Relaxed structures: P63/mcm Zr5Al3C(10-10) on Pm-3m ZrRu(110)

1 cell of Zr5Al3C(10-10) on 3 of ZrRu(110), with [0001] along [1-11]; the film is strained by +0.4% and −3.9% in the plane and +1.1% along its normal. The learned potential PET-MAD placed the film on the substrate, for up to three pairs of terminations. DFT then relaxed up to 6 Å on each side of the interface, with the rest of the substrate held and the rest of the film rigid, and the same atoms of each slab alone.

The interface (12 Al, 4 C, 15 Ru and 35 Zr atoms), relaxed in r2SCAN+rVV10:
66
Lattice="3.2541 4.602 0 -6.5082 4.602 0 0 0 38.4" pbc="T T F"
Zr -6.502 4.602 7.074
Zr -3.248 4.602 7.074
Zr 0.007 4.602 7.074
Ru -1.62 2.298 7.322
Ru -4.874 6.9 7.322
Ru -1.62 6.9 7.322
Zr -3.248 2.301 9.39
Zr 0.006 2.301 9.39
Ru -4.882 4.6 9.409
Ru -1.628 4.6 9.409
Ru 1.627 4.6 9.409
Zr -3.248 6.904 9.39
Zr 0 0 11.729
Ru -1.627 2.301 11.729
Ru 1.627 2.301 11.729
Zr -3.254 4.602 11.729
Zr 0 4.602 11.729
Ru -1.627 6.903 11.729
Zr -0.001 2.314 14.024
Ru -4.881 4.602 14.001
Ru -1.618 4.595 14.035
Ru 1.618 4.609 14.035
Zr -3.254 6.903 13.987
Zr 0 6.891 14.024
Ru -4.833 6.886 16.224
Ru -1.676 6.92 16.224
Zr -0.038 0.032 16.329
Zr -3.217 4.571 16.33
Ru -1.627 2.301 16.401
Zr 0 4.602 16.441
Al 0.277 2.395 18.276
Al -0.278 6.81 18.276
Zr -3.255 6.904 18.605
Zr -4.881 4.603 18.929
Zr -1.555 4.062 19.544
Zr 1.554 5.144 19.544
C -1.628 2.302 21.119
Zr 0.634 2.379 21.166
C -0.001 4.603 21.17
Al -3.36 5.462 21.185
Zr -0.635 6.827 21.165
Al -3.149 8.346 21.186
Zr -1.551 3.986 22.77
Zr 1.55 5.219 22.771
Zr -4.881 4.605 23.498
Zr -3.253 6.904 23.662
Al 0.439 2.489 24.083
Al -0.444 6.715 24.083
Al 2.814 4.416 25.513
Al -2.814 4.785 25.508
Zr 0.001 4.604 25.933
Zr -1.628 2.301 26.096
Zr -4.811 6.295 26.787
Zr -1.695 7.508 26.788
Al -0.134 3.133 28.421
Zr 2.607 4.518 28.415
C -4.883 4.602 28.389
Zr -2.606 4.686 28.41
Al 0.132 6.069 28.417
C -3.254 6.903 28.397
Zr -4.813 6.3 29.976
Zr -1.685 7.51 29.977
Zr -1.629 2.294 30.696
Zr -0.003 4.614 30.915
Al 2.831 4.387 31.353
Al -2.834 4.802 31.353

The strained slab of P63/mcm Zr5Al3C(10-10) alone (12 Al, 4 C and 20 Zr atoms), relaxed in r2SCAN+rVV10:
36
Lattice="3.2541 4.602 0 -6.5082 4.602 0 0 0 26.88" pbc="T T F"
Al 0.386 2.454 6.874
Al -0.426 6.697 6.871
Zr -3.273 6.928 7.245
Zr -4.864 4.59 7.535
Zr -1.558 4.001 8.225
Zr 1.557 5.207 8.226
C -1.63 2.302 9.806
Zr 0.635 2.372 9.822
C -0.003 4.603 9.807
Al -3.366 5.456 9.797
Zr -0.636 6.839 9.823
Al -3.142 8.364 9.798
Zr -1.55 3.997 11.434
Zr 1.546 5.212 11.435
Zr -4.882 4.607 12.142
Zr -3.254 6.906 12.306
Al 0.438 2.491 12.727
Al -0.444 6.718 12.727
Al 2.814 4.418 14.157
Al -2.815 4.787 14.152
Zr 0 4.607 14.577
Zr -1.629 2.303 14.74
Zr -4.811 6.298 15.431
Zr -1.695 7.511 15.432
C -4.883 4.604 17.033
C -3.254 6.905 17.041
Al -0.134 3.136 17.065
Zr 2.606 4.521 17.059
Zr -2.606 4.688 17.055
Al 0.132 6.071 17.061
Zr -4.814 6.303 18.62
Zr -1.685 7.513 18.621
Zr -1.629 2.297 19.34
Zr -0.003 4.617 19.559
Al 2.83 4.39 19.997
Al -2.834 4.804 19.997
